Relaxed structures from a DFT study of S at the Σ5 (001) twist grain boundary in bcc Mo

They can include metastable forms and reference structures, such as a clean host or a free molecule. Learned potentials proposed many of the starting structures, and made any amorphous part.

A periodic cell (164 Mo and 1 S atoms), relaxed in r2SCAN with the first 32 atoms held:
165
Lattice="9.9636 0 0 0 9.9636 0 -1.9842 1.9842 26.1971" pbc="T T T"
Mo 8.542 0.077 0
Mo 5.398 1.915 0
Mo 3.56 5.059 0
Mo 0.416 6.897 0
Mo 2.547 2.244 0.391
Mo 6.412 4.729 0.389
Mo 7.529 7.226 0.391
Mo 1.431 9.711 0.389
Mo 3.637 0.346 1.726
Mo 0.344 1.646 1.73
Mo 8.619 5.328 1.726
Mo 5.326 6.629 1.73
Mo 7.367 2.426 1.924
Mo 4.48 3.487 1.946
Mo 1.596 4.55 1.923
Mo 2.384 7.408 1.924
Mo 9.462 8.469 1.946
Mo 6.578 9.532 1.923
Mo 4.986 2.981 24.251
Mo 1.066 5.079 24.274
Mo 3.925 5.868 24.273
Mo 0.004 7.963 24.251
Mo 6.049 10.062 24.274
Mo -1.057 10.85 24.273
Mo 1.845 2.138 24.471
Mo -1.837 3.827 24.467
Mo 6.827 7.12 24.471
Mo 3.145 8.81 24.467
Mo 6.228 4.914 25.808
Mo -1.239 6.03 25.807
Mo 1.246 9.896 25.808
Mo 3.743 11.012 25.807
Mo 8.488 0.495 3.411
Mo 5.457 1.497 3.404
Mo 2.484 2.454 3.39
Mo 9.463 3.486 3.4
Mo 6.481 4.521 3.389
Mo 3.508 5.476 3.408
Mo 0.474 6.477 3.404
Mo 7.466 7.433 3.393
Mo 4.484 8.468 3.396
Mo 1.497 9.505 3.384
Mo 3.487 0.488 4.923
Mo 0.492 1.506 4.929
Mo 8.468 5.469 4.934
Mo 5.478 6.485 4.929
Mo 7.469 2.489 4.974
Mo 4.486 3.484 4.984
Mo 1.497 4.484 4.975
Mo 2.486 7.47 4.963
Mo 9.463 8.466 4.986
Mo 6.482 9.464 4.977
Mo 5.475 1.497 6.529
Mo 2.487 2.492 6.528
Mo 9.464 3.487 6.528
Mo 6.477 4.485 6.524
Mo 3.492 5.471 6.536
Mo 0.495 6.473 6.529
Mo 7.476 7.471 6.536
Mo 4.489 8.466 6.514
Mo 1.488 9.469 6.51
Mo 8.467 10.456 6.544
Mo 3.481 10.463 8.048
Mo 0.492 1.498 8.07
Mo 7.483 2.488 8.094
Mo 4.491 3.469 8.127
Mo 1.487 4.497 8.125
Mo 8.457 5.479 8.087
Mo 5.482 6.471 8.071
Mo 2.494 7.469 8.055
Mo -0.502 8.457 8.124
Mo 6.481 9.472 8.122
Mo 5.48 1.495 9.644
Mo 0.499 6.473 9.645
Mo 4.526 8.466 9.607
Mo 1.453 9.466 9.601
Mo 2.482 2.543 9.668
Mo -0.486 3.483 9.659
Mo 6.466 4.483 9.653
Mo 3.495 5.422 9.671
Mo 7.497 7.512 9.7
Mo 8.445 10.417 9.704
Mo 2.604 7.442 11.026
Mo 3.375 10.485 11.027
Mo 0.484 1.515 11.13
Mo 5.496 6.451 11.13
Mo 7.561 2.567 11.162
Mo 8.38 5.397 11.163
Mo 4.664 3.317 11.379
Mo 1.315 4.649 11.382
Mo -0.296 8.328 11.352
Mo 6.276 9.602 11.356
Mo 2.431 2.764 12.697
Mo 3.548 5.199 12.701
Mo 7.496 7.707 12.664
S 2.986 8.966 12.744
Mo 8.448 10.224 12.665
Mo -0.459 3.051 13.082
Mo 6.439 4.914 13.083
Mo 4.92 7.778 13.368
Mo 1.057 10.153 13.377
Mo 6.698 2.062 13.504
Mo -0.716 5.903 13.505
Mo 1.739 7.026 13.502
Mo 4.244 10.902 13.503
Mo 4.827 3.152 14.83
Mo 1.157 4.809 14.823
Mo -0.158 8.123 14.864
Mo 6.142 9.802 14.857
Mo 1.946 1.935 15.081
Mo 7.975 3.983 15.055
Mo 4.04 6.029 15.08
Mo 6.969 6.864 15.059
Mo 2.993 8.963 15.141
Mo -0.986 11.062 15.061
Mo 6.937 1.984 16.517
Mo -0.013 3.003 16.541
Mo 2.991 3.982 16.55
Mo 5.997 4.961 16.546
Mo -0.953 5.979 16.521
Mo 1.95 6.966 16.516
Mo 4.034 10.961 16.521
Mo 4.994 7.969 16.57
Mo 7.973 8.963 16.555
Mo 0.99 9.958 16.575
Mo 1.997 1.983 18.128
Mo 4.976 2.986 18.065
Mo 7.974 3.979 18.121
Mo 1.007 4.978 18.068
Mo 3.989 5.976 18.119
Mo 6.981 6.958 18.124
Mo -0.009 7.972 18.074
Mo 2.992 8.962 18.136
Mo 5.992 9.955 18.077
Mo -0.995 10.966 18.117
Mo 6.975 1.989 19.661
Mo 0.002 2.989 19.67
Mo 2.992 3.977 19.67
Mo 5.986 4.972 19.676
Mo -0.993 5.974 19.669
Mo 1.992 6.973 19.657
Mo 4.985 7.966 19.683
Mo 7.974 8.959 19.672
Mo 1.002 9.957 19.687
Mo 3.99 10.954 19.666
Mo 4.986 2.985 21.211
Mo 1 4.981 21.219
Mo 3.987 5.968 21.227
Mo 0.003 7.966 21.212
Mo 5.982 9.963 21.22
Mo -0.993 10.952 21.227
Mo 1.988 1.989 21.268
Mo 7.986 3.977 21.268
Mo 6.969 6.969 21.267
Mo 3.004 8.959 21.273
Mo 6.977 2.007 22.791
Mo 0.005 2.984 22.799
Mo 2.996 3.957 22.797
Mo 6.021 4.979 22.81
Mo -1.031 5.965 22.809
Mo 1.994 6.989 22.79
Mo 4.986 7.965 22.804
Mo 7.978 8.938 22.797
Mo 1.04 9.963 22.813
Mo 3.953 10.949 22.807

A periodic cell (164 Mo and 1 S atoms), relaxed in r2SCAN with the first 32 atoms held:
165
Lattice="9.9636 0 0 0 9.9636 0 -1.9842 1.9842 26.1971" pbc="T T T"
Mo 8.542 0.077 0
Mo 5.398 1.915 0
Mo 3.56 5.059 0
Mo 0.416 6.897 0
Mo 2.547 2.244 0.391
Mo 6.412 4.729 0.389
Mo 7.529 7.226 0.391
Mo 1.431 9.711 0.389
Mo 3.637 0.346 1.726
Mo 0.344 1.646 1.73
Mo 8.619 5.328 1.726
Mo 5.326 6.629 1.73
Mo 7.367 2.426 1.924
Mo 4.48 3.487 1.946
Mo 1.596 4.55 1.923
Mo 2.384 7.408 1.924
Mo 9.462 8.469 1.946
Mo 6.578 9.532 1.923
Mo 4.986 2.981 24.251
Mo 1.066 5.079 24.274
Mo 3.925 5.868 24.273
Mo 0.004 7.963 24.251
Mo 6.049 10.062 24.274
Mo -1.057 10.85 24.273
Mo 1.845 2.138 24.471
Mo -1.837 3.827 24.467
Mo 6.827 7.12 24.471
Mo 3.145 8.81 24.467
Mo 6.228 4.914 25.808
Mo -1.239 6.03 25.807
Mo 1.246 9.896 25.808
Mo 3.743 11.012 25.807
Mo 8.489 0.496 3.407
Mo 5.455 1.496 3.394
Mo 2.481 2.45 3.388
Mo 9.464 3.487 3.398
Mo 6.48 4.523 3.382
Mo 3.505 5.478 3.405
Mo 0.474 6.479 3.405
Mo 7.466 7.433 3.389
Mo 4.481 8.467 3.392
Mo 1.496 9.503 3.387
Mo 3.486 0.486 4.928
Mo 0.494 1.505 4.928
Mo 8.469 5.469 4.932
Mo 5.475 6.486 4.923
Mo 7.469 2.491 4.969
Mo 4.481 3.487 4.972
Mo 1.495 4.484 4.979
Mo 2.485 7.471 4.972
Mo 9.468 8.467 4.987
Mo 6.482 9.462 4.964
Mo 8.474 0.496 6.533
Mo 5.474 1.493 6.498
Mo 2.485 2.486 6.524
Mo -0.494 3.488 6.532
Mo 6.474 4.488 6.513
Mo 3.481 5.478 6.529
Mo 0.493 6.476 6.538
Mo 7.477 7.469 6.523
Mo 4.483 8.464 6.517
Mo 1.487 9.466 6.528
Mo 0.495 1.494 8.08
Mo 7.482 2.494 8.083
Mo 4.473 3.493 8.084
Mo 1.484 4.499 8.127
Mo 8.464 5.478 8.087
Mo 5.476 6.476 8.063
Mo 2.491 7.473 8.094
Mo -0.489 8.45 8.13
Mo 6.486 9.457 8.083
Mo 3.473 10.457 8.075
Mo 5.476 1.493 9.51
Mo 6.455 4.49 9.639
Mo 4.504 8.459 9.644
Mo 2.48 2.529 9.658
Mo -0.486 3.479 9.684
Mo 3.467 5.469 9.666
Mo 0.497 6.476 9.678
Mo 7.49 7.48 9.664
Mo 1.481 9.472 9.679
Mo 8.476 10.42 9.663
Mo 5.479 6.474 11.131
Mo 0.498 1.494 11.151
Mo 7.55 2.525 11.181
Mo 4.514 3.494 11.221
Mo 8.356 5.389 11.171
Mo 2.6 7.56 11.168
Mo 6.445 9.455 11.225
Mo 3.407 10.422 11.184
Mo 1.349 4.641 11.359
Mo -0.354 8.31 11.357
S 5.478 1.494 11.931
Mo 2.391 2.761 12.719
Mo 3.507 5.28 12.742
Mo 7.453 7.667 12.741
Mo 8.567 10.189 12.723
Mo -0.422 3.075 13.056
Mo 6.349 4.96 13.138
Mo 4.619 7.984 13.141
Mo 1.418 9.876 13.057
Mo -0.729 5.875 13.496
Mo 1.732 7.074 13.493
Mo 6.86 2.056 13.734
Mo 4.103 10.891 13.737
Mo 1.172 4.834 14.838
Mo -0.169 8.111 14.843
Mo 4.837 3.184 14.908
Mo 6.13 9.758 14.901
Mo 4.053 6.097 15.05
Mo 1.912 1.917 15.053
Mo 7.976 4 15.081
Mo 6.915 6.848 15.051
Mo 2.992 8.947 15.079
Mo -0.909 11.029 15.056
Mo -0.002 3.009 16.539
Mo 2.988 3.991 16.549
Mo -0.951 5.98 16.521
Mo 1.953 6.965 16.516
Mo 7.979 8.955 16.55
Mo 1.005 9.937 16.543
Mo 6.944 1.978 16.585
Mo 5.985 4.963 16.567
Mo 4.981 7.981 16.563
Mo 4.023 10.966 16.589
Mo 1.994 1.988 18.123
Mo 4.976 2.993 18.08
Mo 7.981 3.979 18.132
Mo 1.009 4.981 18.068
Mo 3.988 5.982 18.117
Mo 6.98 6.959 18.125
Mo -0.007 7.964 18.065
Mo 2.987 8.961 18.131
Mo 5.99 9.953 18.084
Mo -0.988 10.953 18.117
Mo 6.977 1.989 19.676
Mo 0.003 2.986 19.674
Mo 2.991 3.981 19.672
Mo 5.987 4.975 19.687
Mo -0.99 5.973 19.669
Mo 1.991 6.973 19.66
Mo 4.984 7.967 19.682
Mo 7.976 8.956 19.673
Mo 1.004 9.956 19.679
Mo 3.988 10.956 19.685
Mo 4.985 2.986 21.214
Mo 1.002 4.981 21.217
Mo 3.988 5.97 21.228
Mo 0.003 7.965 21.209
Mo 5.983 9.962 21.221
Mo -0.992 10.95 21.229
Mo 1.986 1.988 21.268
Mo 7.988 3.977 21.271
Mo 6.97 6.969 21.269
Mo 3.002 8.958 21.27
Mo 6.977 2.008 22.795
Mo 0.005 2.983 22.802
Mo 2.996 3.957 22.798
Mo 6.023 4.981 22.815
Mo -1.029 5.968 22.808
Mo 1.995 6.989 22.792
Mo 4.986 7.964 22.806
Mo 7.978 8.938 22.798
Mo 1.039 9.963 22.812
Mo 3.951 10.948 22.812

A periodic cell (164 Mo and 1 S atoms), relaxed in r2SCAN with the first 32 atoms held:
165
Lattice="9.9636 0 0 0 9.9636 0 -1.9842 1.9842 26.1971" pbc="T T T"
Mo 8.542 0.077 0
Mo 5.398 1.915 0
Mo 3.56 5.059 0
Mo 0.416 6.897 0
Mo 2.547 2.244 0.391
Mo 6.412 4.729 0.389
Mo 7.529 7.226 0.391
Mo 1.431 9.711 0.389
Mo 3.637 0.346 1.726
Mo 0.344 1.646 1.73
Mo 8.619 5.328 1.726
Mo 5.326 6.629 1.73
Mo 7.367 2.426 1.924
Mo 4.48 3.487 1.946
Mo 1.596 4.55 1.923
Mo 2.384 7.408 1.924
Mo 9.462 8.469 1.946
Mo 6.578 9.532 1.923
Mo 4.986 2.981 24.251
Mo 1.066 5.079 24.274
Mo 3.925 5.868 24.273
Mo 0.004 7.963 24.251
Mo 6.049 10.062 24.274
Mo -1.057 10.85 24.273
Mo 1.845 2.138 24.471
Mo -1.837 3.827 24.467
Mo 6.827 7.12 24.471
Mo 3.145 8.81 24.467
Mo 6.228 4.914 25.808
Mo -1.239 6.03 25.807
Mo 1.246 9.896 25.808
Mo 3.743 11.012 25.807
Mo 8.495 0.486 3.408
Mo 5.463 1.486 3.4
Mo 2.491 2.441 3.387
Mo 9.47 3.476 3.397
Mo 6.487 4.509 3.388
Mo 3.514 5.466 3.402
Mo 0.479 6.467 3.399
Mo 7.472 7.422 3.388
Mo 4.489 8.459 3.392
Mo 1.505 9.494 3.379
Mo 3.5 0.47 4.927
Mo 0.504 1.487 4.926
Mo 8.482 5.447 4.932
Mo 5.489 6.465 4.924
Mo 7.48 2.468 4.973
Mo 4.499 3.464 4.984
Mo 1.51 4.459 4.973
Mo 2.5 7.45 4.96
Mo 9.475 8.446 4.981
Mo 6.494 9.443 4.974
Mo 5.498 1.468 6.525
Mo 2.506 2.458 6.527
Mo -0.481 3.456 6.53
Mo 6.496 4.455 6.524
Mo 3.511 5.438 6.525
Mo 0.513 6.441 6.518
Mo 7.492 7.441 6.529
Mo 4.506 8.439 6.51
Mo 1.508 9.442 6.493
Mo 8.488 10.428 6.538
Mo 2.52 7.424 8.047
Mo 0.512 1.461 8.071
Mo 7.503 2.455 8.092
Mo 4.514 3.432 8.123
Mo 1.51 4.441 8.121
Mo 8.48 5.443 8.081
Mo 5.508 6.43 8.06
Mo -0.484 8.416 8.112
Mo 6.507 9.44 8.124
Mo 3.513 10.43 8.066
Mo 1.499 9.407 9.51
Mo 5.529 1.472 9.639
Mo 3.538 5.336 9.644
Mo 0.512 6.406 9.617
Mo 4.563 8.404 9.605
Mo 2.517 2.477 9.681
Mo -0.453 3.422 9.68
Mo 6.502 4.443 9.662
Mo 7.512 7.469 9.691
Mo 8.486 10.376 9.696
Mo 2.68 7.303 11.004
Mo 5.511 6.414 11.121
Mo 3.497 10.391 11.103
Mo 0.534 1.418 11.158
Mo 7.591 2.523 11.17
Mo 8.397 5.37 11.171
Mo -0.344 8.27 11.338
Mo 4.658 3.308 11.375
Mo 1.329 4.598 11.367
Mo 6.286 9.59 11.359
S 1.788 9.146 11.969
Mo 2.412 2.741 12.698
Mo 3.534 5.212 12.717
Mo 7.397 7.707 12.688
Mo 8.398 10.225 12.704
Mo -0.451 3.07 13.091
Mo 6.41 4.918 13.09
Mo 4.722 7.926 13.23
Mo 6.675 2.077 13.499
Mo -0.741 5.957 13.485
Mo 1.762 7.172 13.514
Mo 4.153 10.917 13.51
Mo 0.933 10.242 13.701
Mo 4.811 3.183 14.836
Mo 1.144 4.918 14.816
Mo 6.072 9.849 14.841
Mo -0.185 8.127 14.929
Mo 4.024 6.124 15.027
Mo 6.893 6.913 15.047
Mo -1.07 1.159 15.118
Mo 1.945 2.064 15.149
Mo 7.963 4.037 15.051
Mo 2.975 9.036 15.053
Mo 6.891 2.036 16.526
Mo 2.972 4.053 16.548
Mo 5.965 5.005 16.528
Mo -0.98 6.021 16.527
Mo 1.934 7.031 16.522
Mo 4.955 8.024 16.548
Mo 3.997 11.003 16.541
Mo -0.045 3.065 16.564
Mo 7.932 9.005 16.557
Mo 0.958 10.004 16.639
Mo 1.975 2.029 18.148
Mo 4.954 3.029 18.069
Mo 7.949 4.022 18.124
Mo 0.987 5.027 18.073
Mo 3.967 6.019 18.105
Mo 6.952 6.998 18.116
Mo -0.034 8.007 18.09
Mo 2.969 9.001 18.125
Mo 5.964 9.993 18.077
Mo -1.021 11.002 18.138
Mo 6.95 2.022 19.666
Mo -0.017 3.019 19.681
Mo 2.976 4.013 19.673
Mo 5.969 5.007 19.672
Mo -1.01 6.004 19.675
Mo 1.976 7.005 19.663
Mo 4.967 7.997 19.678
Mo 7.953 8.988 19.674
Mo 0.985 9.986 19.707
Mo 3.969 10.985 19.675
Mo 4.975 3.008 21.21
Mo 0.987 5.004 21.22
Mo 3.976 5.99 21.223
Mo -0.011 7.984 21.217
Mo 5.968 9.985 21.222
Mo -1.01 10.974 21.234
Mo 1.976 2.011 21.275
Mo 7.972 4 21.27
Mo 6.955 6.99 21.263
Mo 2.994 8.977 21.272
Mo 6.969 2.018 22.794
Mo -0.002 2.994 22.805
Mo 2.99 3.967 22.799
Mo 6.013 4.991 22.81
Mo -1.038 5.976 22.812
Mo 1.988 6.998 22.793
Mo 4.98 7.975 22.804
Mo 7.971 8.947 22.799
Mo 1.033 9.974 22.818
Mo 3.945 10.959 22.81

A periodic cell (164 Mo and 1 S atoms), relaxed in r2SCAN with the first 32 atoms held:
165
Lattice="9.9636 0 0 0 9.9636 0 -1.9842 1.9842 26.1971" pbc="T T T"
Mo 8.542 0.077 0
Mo 5.398 1.915 0
Mo 3.56 5.059 0
Mo 0.416 6.897 0
Mo 2.547 2.244 0.391
Mo 6.412 4.729 0.389
Mo 7.529 7.226 0.391
Mo 1.431 9.711 0.389
Mo 3.637 0.346 1.726
Mo 0.344 1.646 1.73
Mo 8.619 5.328 1.726
Mo 5.326 6.629 1.73
Mo 7.367 2.426 1.924
Mo 4.48 3.487 1.946
Mo 1.596 4.55 1.923
Mo 2.384 7.408 1.924
Mo 9.462 8.469 1.946
Mo 6.578 9.532 1.923
Mo 4.986 2.981 24.251
Mo 1.066 5.079 24.274
Mo 3.925 5.868 24.273
Mo 0.004 7.963 24.251
Mo 6.049 10.062 24.274
Mo -1.057 10.85 24.273
Mo 1.845 2.138 24.471
Mo -1.837 3.827 24.467
Mo 6.827 7.12 24.471
Mo 3.145 8.81 24.467
Mo 6.228 4.914 25.808
Mo -1.239 6.03 25.807
Mo 1.246 9.896 25.808
Mo 3.743 11.012 25.807
Mo 8.481 0.505 3.406
Mo 5.449 1.507 3.398
Mo 2.474 2.466 3.384
Mo 9.455 3.496 3.397
Mo 6.471 4.533 3.386
Mo 3.5 5.486 3.406
Mo 0.466 6.487 3.4
Mo 7.458 7.444 3.39
Mo 4.475 8.477 3.389
Mo 1.488 9.516 3.38
Mo 3.47 0.509 4.917
Mo 0.478 1.526 4.926
Mo 8.455 5.489 4.932
Mo 5.463 6.503 4.927
Mo 7.452 2.512 4.971
Mo 4.47 3.508 4.982
Mo 1.481 4.505 4.976
Mo 2.47 7.49 4.965
Mo 9.447 8.486 4.984
Mo 6.466 9.485 4.974
Mo 8.446 0.523 6.536
Mo 5.452 1.529 6.518
Mo 2.463 2.527 6.516
Mo 9.44 3.517 6.528
Mo 6.454 4.515 6.526
Mo 3.469 5.507 6.535
Mo 0.469 6.502 6.523
Mo 7.451 7.5 6.53
Mo 4.465 8.495 6.498
Mo 1.467 9.497 6.504
Mo 3.45 10.509 8.039
Mo 0.46 1.54 8.059
Mo 7.455 2.525 8.087
Mo 4.464 3.526 8.123
Mo 1.459 4.535 8.122
Mo 8.431 5.513 8.085
Mo 5.458 6.509 8.071
Mo 2.457 7.502 8.073
Mo -0.534 8.49 8.127
Mo 6.457 9.515 8.111
Mo 4.474 8.525 9.517
Mo 5.46 1.563 9.617
Mo 2.434 2.632 9.64
Mo 0.442 6.498 9.636
Mo 1.411 9.529 9.597
Mo -0.528 3.524 9.668
Mo 6.428 4.545 9.675
Mo 3.455 5.489 9.684
Mo 7.449 7.555 9.693
Mo 8.423 10.461 9.696
Mo 3.294 10.629 11.002
Mo 0.462 1.555 11.12
Mo 2.474 7.538 11.097
Mo 7.536 2.597 11.168
Mo 8.344 5.444 11.172
Mo 5.44 6.55 11.158
Mo 6.309 9.66 11.344
Mo 4.649 3.369 11.365
Mo 1.312 4.666 11.379
Mo -0.308 8.344 11.356
S 4.17 8.788 11.978
Mo 2.439 2.76 12.709
Mo 3.564 5.226 12.699
Mo 7.543 7.709 12.699
Mo 8.537 10.227 12.685
Mo -0.426 3.048 13.095
Mo 6.432 4.902 13.094
Mo 1.252 10.011 13.239
Mo 6.721 2.015 13.484
Mo -0.694 5.898 13.499
Mo 1.832 7.019 13.508
Mo 4.216 10.766 13.516
Mo 5.052 7.693 13.696
Mo 4.839 3.051 14.822
Mo 1.169 4.789 14.828
Mo -0.087 8.083 14.845
Mo 6.164 9.808 14.926
Mo 1.958 1.847 15.027
Mo 7.985 3.937 15.05
Mo -0.914 11.02 15.045
Mo 4.037 5.907 15.147
Mo 7.052 6.812 15.118
Mo 3.008 8.9 15.053
Mo 6.963 1.949 16.522
Mo 0.017 2.966 16.52
Mo 3.009 3.917 16.547
Mo -0.909 5.935 16.53
Mo 1.985 6.933 16.538
Mo 4.048 10.903 16.527
Mo 6.026 4.906 16.567
Mo 5.024 7.931 16.635
Mo 8.014 8.928 16.556
Mo 1.026 9.911 16.552
Mo 2.016 1.949 18.113
Mo 4.994 2.943 18.07
Mo 7.998 3.944 18.122
Mo 1.027 4.942 18.072
Mo 4.01 5.937 18.139
Mo 7.005 6.929 18.145
Mo 0.016 7.941 18.074
Mo 3.013 8.928 18.125
Mo 6.014 9.928 18.093
Mo -0.968 10.932 18.109
Mo 6.991 1.964 19.666
Mo 0.018 2.96 19.666
Mo 3.007 3.947 19.673
Mo 6.003 4.947 19.686
Mo -0.97 5.947 19.675
Mo 2.011 6.948 19.666
Mo 5.001 7.943 19.702
Mo 7.994 8.935 19.674
Mo 1.02 9.934 19.682
Mo 4.005 10.928 19.672
Mo 4.997 2.965 21.212
Mo 1.011 4.962 21.218
Mo 3.998 5.949 21.235
Mo 0.015 7.948 21.214
Mo 5.996 9.948 21.225
Mo -0.979 10.934 21.224
Mo 1.998 1.973 21.264
Mo 7.998 3.958 21.267
Mo 6.982 6.95 21.275
Mo 3.013 8.944 21.271
Mo 6.983 2.001 22.794
Mo 0.01 2.974 22.799
Mo 3.001 3.948 22.799
Mo 6.029 4.971 22.814
Mo -1.022 5.957 22.811
Mo 2 6.981 22.792
Mo 4.991 7.956 22.809
Mo 7.984 8.932 22.799
Mo 1.046 9.953 22.813
Mo 3.958 10.941 22.809

A periodic cell (163 Mo and 1 S atoms), relaxed in r2SCAN with the first 32 atoms held:
164
Lattice="9.9636 0 0 0 9.9636 0 -1.9842 1.9842 26.1971" pbc="T T T"
Mo 8.542 0.077 0
Mo 5.398 1.915 0
Mo 3.56 5.059 0
Mo 0.416 6.897 0
Mo 2.547 2.244 0.391
Mo 6.412 4.729 0.389
Mo 7.529 7.226 0.391
Mo 1.431 9.711 0.389
Mo 3.637 0.346 1.726
Mo 0.344 1.646 1.73
Mo 8.619 5.328 1.726
Mo 5.326 6.629 1.73
Mo 7.367 2.426 1.924
Mo 4.48 3.487 1.946
Mo 1.596 4.55 1.923
Mo 2.384 7.408 1.924
Mo 9.462 8.469 1.946
Mo 6.578 9.532 1.923
Mo 4.986 2.981 24.251
Mo 1.066 5.079 24.274
Mo 3.925 5.868 24.273
Mo 0.004 7.963 24.251
Mo 6.049 10.062 24.274
Mo -1.057 10.85 24.273
Mo 1.845 2.138 24.471
Mo -1.837 3.827 24.467
Mo 6.827 7.12 24.471
Mo 3.145 8.81 24.467
Mo 6.228 4.914 25.808
Mo -1.239 6.03 25.807
Mo 1.246 9.896 25.808
Mo 3.743 11.012 25.807
Mo 8.491 0.501 3.42
Mo 5.46 1.504 3.417
Mo 2.487 2.461 3.403
Mo 9.467 3.493 3.414
Mo 6.482 4.529 3.397
Mo 3.508 5.484 3.42
Mo 0.478 6.486 3.414
Mo 7.47 7.443 3.404
Mo 4.485 8.474 3.41
Mo 1.502 9.511 3.399
Mo 0.499 1.52 4.949
Mo 8.475 5.481 4.947
Mo 3.491 0.501 4.951
Mo 7.472 2.502 4.988
Mo 4.489 3.5 5.003
Mo 1.505 4.497 4.996
Mo 5.481 6.499 4.952
Mo 2.493 7.486 4.987
Mo 9.474 8.482 5.004
Mo 6.486 9.479 4.996
Mo 6.483 4.506 6.544
Mo 4.495 8.49 6.546
Mo 8.479 0.511 6.563
Mo 5.486 1.514 6.565
Mo 2.5 2.509 6.555
Mo -0.488 3.501 6.557
Mo 3.498 5.498 6.565
Mo 0.502 6.496 6.553
Mo 7.48 7.492 6.558
Mo 1.501 9.49 6.55
Mo 0.505 1.523 8.113
Mo 7.479 2.508 8.116
Mo 8.472 5.499 8.106
Mo 5.497 6.503 8.113
Mo 2.504 7.505 8.105
Mo 3.496 10.492 8.114
Mo 4.496 3.5 8.153
Mo 1.504 4.515 8.151
Mo -0.483 8.484 8.159
Mo 6.491 9.495 8.153
Mo 5.49 1.527 9.721
Mo 2.504 2.561 9.709
Mo -0.463 3.505 9.699
Mo 6.471 4.512 9.682
Mo 3.498 5.478 9.678
Mo 0.504 6.492 9.681
Mo 7.492 7.529 9.7
Mo 4.528 8.496 9.681
Mo 1.494 9.498 9.696
Mo 8.485 10.446 9.708
Mo 0.553 1.559 11.204
Mo 7.581 2.558 11.173
Mo 8.391 5.426 11.164
Mo 5.465 6.49 11.221
Mo 2.617 7.564 11.154
Mo 3.408 10.462 11.179
Mo 4.6 3.451 11.367
Mo 1.412 4.704 11.403
Mo -0.326 8.325 11.374
Mo 6.361 9.612 11.377
S 3.598 5.452 12.537
Mo 7.422 7.691 12.704
Mo 8.576 10.217 12.704
Mo 2.485 2.832 12.791
Mo 4.458 8.223 13.022
Mo -0.47 3.126 13.074
Mo 6.531 4.758 13.054
Mo 1.465 9.886 13.107
Mo 6.742 1.99 13.479
Mo -0.74 5.915 13.479
Mo 1.783 6.97 13.48
Mo 4.244 10.912 13.496
Mo -0.131 8.092 14.802
Mo 6.121 9.76 14.815
Mo 4.903 3.042 14.909
Mo 1.049 4.827 14.918
Mo 3.98 5.951 14.887
Mo 1.919 1.855 15.012
Mo 6.896 6.835 14.994
Mo 2.961 8.93 15.042
Mo -0.944 11.022 15.039
Mo 7.969 3.946 15.055
Mo 2.981 3.953 16.45
Mo 6.929 1.951 16.502
Mo -0.009 2.974 16.525
Mo 5.954 4.934 16.476
Mo -0.971 5.957 16.498
Mo 1.958 6.921 16.489
Mo 4.953 7.924 16.454
Mo 7.956 8.926 16.502
Mo 0.987 9.911 16.516
Mo 4.016 10.923 16.496
Mo 3.979 5.947 18.045
Mo -0.017 7.941 18.035
Mo 5.985 9.925 18.04
Mo 1.99 1.96 18.091
Mo 4.967 2.965 18.052
Mo 7.961 3.958 18.104
Mo 1.002 4.954 18.064
Mo 6.959 6.936 18.073
Mo 2.987 8.93 18.087
Mo -0.999 10.93 18.087
Mo 6.965 1.967 19.638
Mo 2.987 3.959 19.629
Mo 5.976 4.955 19.643
Mo -1.001 5.958 19.647
Mo 1.99 6.952 19.634
Mo 4.977 7.944 19.627
Mo 7.965 8.939 19.64
Mo 3.982 10.932 19.645
Mo -0.005 2.966 19.654
Mo 0.996 9.935 19.652
Mo 1.984 1.975 21.249
Mo 4.98 2.969 21.196
Mo 0.995 4.967 21.206
Mo 3.983 5.953 21.197
Mo 6.962 6.957 21.245
Mo -0.002 7.95 21.192
Mo 3 8.943 21.248
Mo 5.975 9.947 21.199
Mo -0.999 10.935 21.21
Mo 7.98 3.964 21.251
Mo 6.971 1.999 22.774
Mo 0.001 2.975 22.789
Mo 2.994 3.952 22.779
Mo 6.016 4.973 22.796
Mo -1.032 5.958 22.794
Mo 1.991 6.981 22.775
Mo 4.982 7.955 22.778
Mo 7.975 8.932 22.781
Mo 1.036 9.954 22.796
Mo 3.95 10.939 22.795
